Relaxed crystal structures

Y4ON3 (P4/mmm), relaxed in r2SCAN:
{"group": "P4/mmm", "cell": {"a": 3.442, "c": 9.733}, "sites": [["Y", "1a", 0, 0, 0], ["Y", "2h", 0.5, 0.5, 0.2554], ["Y", "1b", 0, 0, 0.5], ["O", "1c", 0.5, 0.5, 0], ["N", "2g", 0, 0, 0.2433], ["N", "1d", 0.5, 0.5, 0.5]]}

Y5ON4 (I4/m), relaxed in r2SCAN:
{"group": "I4/m", "cell": {"a": 7.706, "c": 4.868}, "sites": [["Y", "2b", 0, 0, 0.5], ["Y", "8h", 0.3048, 0.1029, 0], ["O", "2a", 0, 0, 0], ["N", "8h", 0.599, 0.2022, 0]]}

Ca4Y2InO4 (I4/mmm), relaxed in r2SCAN:
{"group": "I4/mmm", "cell": {"a": 3.458, "c": 32.604}, "sites": [["In", "2a", 0, 0, 0], ["Y", "4e", 0, 0, 0.4344], ["Ca", "4e", 0, 0, 0.1417], ["Ca", "4e", 0, 0, 0.2864], ["O", "4e", 0, 0, 0.3601], ["O", "4e", 0, 0, 0.2137]]}

Ba2YInO3 (P4/nmm), relaxed in r2SCAN:
{"group": "P4/nmm", "origin": 2, "cell": {"a": 4.394, "c": 16.677}, "sites": [["In", "2a", 0.75, 0.25, 0], ["Ba", "2c", 0.25, 0.25, 0.8148], ["Ba", "2c", 0.25, 0.25, 0.5852], ["Y", "2c", 0.25, 0.25, 0.307], ["O", "4f", 0.75, 0.25, 0.2853], ["O", "2c", 0.25, 0.25, 0.4349]]}

Ba2YIn2O3 (P4/nmm), relaxed in r2SCAN:
{"group": "P4/nmm", "origin": 2, "cell": {"a": 4.412, "c": 18.497}, "sites": [["In", "2a", 0.75, 0.25, 0], ["In", "2c", 0.25, 0.25, 0.1143], ["Ba", "2c", 0.25, 0.25, 0.7809], ["Ba", "2c", 0.25, 0.25, 0.5758], ["Y", "2c", 0.25, 0.25, 0.3249], ["O", "4f", 0.75, 0.25, 0.3074], ["O", "2c", 0.25, 0.25, 0.4409]]}

Ba3YIn2O4 (P4/nmm), relaxed in r2SCAN:
{"group": "P4/nmm", "origin": 2, "cell": {"a": 4.348, "c": 23.988}, "sites": [["In", "2a", 0.75, 0.25, 0], ["In", "2c", 0.25, 0.25, 0.0882], ["Ba", "2c", 0.25, 0.25, 0.8294], ["Ba", "2c", 0.25, 0.25, 0.6665], ["Ba", "2c", 0.25, 0.25, 0.4471], ["Y", "2c", 0.25, 0.25, 0.2534], ["O", "4f", 0.75, 0.25, 0.2393], ["O", "2c", 0.25, 0.25, 0.3433], ["O", "2c", 0.25, 0.25, 0.5581]]}

Ba3YIn2O4 (P-42m), relaxed in PBEsol:
{"group": "P-42m", "cell": {"a": 6.167, "c": 23.527}, "sites": [["In", "1a", 0, 0, 0], ["In", "1d", 0.5, 0.5, 0], ["In", "2e", 0.5, 0, 0], ["In", "4n", 0.2505, 0.2505, 0.0892], ["Ba", "4n", 0.2497, 0.2497, 0.8317], ["Ba", "4n", 0.2281, 0.2281, 0.6695], ["Ba", "4n", 0.2235, 0.2235, 0.4456], ["Y", "4n", 0.2509, 0.2509, 0.2496], ["O", "2g", 0, 0, 0.2327], ["O", "2h", 0.5, 0.5, 0.239], ["O", "4m", 0, 0.5, 0.2365], ["O", "4n", 0.2124, 0.2124, 0.3398], ["O", "4n", 0.1988, 0.1988, 0.5595]]}

Ba3YIn2O4 (P21/m), relaxed in PBEsol:
{"group": "P2_1/m", "cell": {"a": 4.364, "b": 4.344, "c": 23.423, "beta": 89.6}, "sites": [["In", "2e", 0.75, 0.25, 0.0006], ["In", "2e", 0.2467, 0.25, 0.0898], ["Ba", "2e", 0.2564, 0.25, 0.8307], ["Ba", "2e", 0.3162, 0.25, 0.6672], ["Ba", "2e", 0.2613, 0.25, 0.4483], ["Y", "2e", 0.2363, 0.25, 0.2512], ["O", "2e", 0.7398, 0.25, 0.2365], ["O", "2e", 0.7533, 0.25, 0.7616], ["O", "2e", 0.2974, 0.25, 0.3423], ["O", "2e", 0.402, 0.25, 0.558]]}

Ba3YIn2O4 (P21/m), relaxed in r2SCAN:
{"group": "P2_1/m", "cell": {"a": 4.402, "b": 4.343, "c": 23.9, "beta": 89.53}, "sites": [["In", "2e", 0.75, 0.25, 0.0015], ["In", "2e", 0.2461, 0.25, 0.0884], ["Ba", "2e", 0.2577, 0.25, 0.8294], ["Ba", "2e", 0.2941, 0.25, 0.667], ["Ba", "2e", 0.271, 0.25, 0.4474], ["Y", "2e", 0.2359, 0.25, 0.2528], ["O", "2e", 0.7383, 0.25, 0.2403], ["O", "2e", 0.7572, 0.25, 0.762], ["O", "2e", 0.2648, 0.25, 0.3427], ["O", "2e", 0.3701, 0.25, 0.5587]]}

Ba3YIn2O4 (P-42m), relaxed in r2SCAN:
{"group": "P-42m", "cell": {"a": 6.227, "c": 23.706}, "sites": [["In", "1a", 0, 0, 0], ["In", "1d", 0.5, 0.5, 0], ["In", "2e", 0.5, 0, 0], ["In", "4n", 0.2489, 0.2489, 0.0886], ["Ba", "4n", 0.2502, 0.2502, 0.8294], ["Ba", "4n", 0.2677, 0.2677, 0.6673], ["Ba", "4n", 0.2218, 0.2218, 0.4455], ["Y", "4n", 0.2512, 0.2512, 0.2528], ["O", "2g", 0, 0, 0.246], ["O", "2h", 0.5, 0.5, 0.2323], ["O", "4m", 0, 0.5, 0.2399], ["O", "4n", 0.2958, 0.2958, 0.3423], ["O", "4n", 0.1995, 0.1995, 0.5598]]}

Ba3YIn2O4 (P-421m), relaxed in r2SCAN:
{"group": "P-42_1m", "cell": {"a": 6.258, "c": 23.416}, "sites": [["In", "2a", 0, 0, 0], ["In", "2c", 0, 0.5, -0.0018], ["In", "4e", 0.246, 0.746, 0.0895], ["Ba", "4e", 0.2489, 0.7489, 0.828], ["Ba", "4e", 0.2299, 0.7299, 0.665], ["Ba", "4e", 0.2156, 0.7156, 0.4481], ["Y", "4e", 0.2507, 0.7507, 0.2545], ["O", "2c", 0, 0.5, 0.2485], ["O", "2c", 0, 0.5, 0.7663], ["O", "4d", 0, 0, 0.2419], ["O", "4e", 0.299, 0.799, 0.3448], ["O", "4e", 0.3018, 0.8018, 0.557]]}
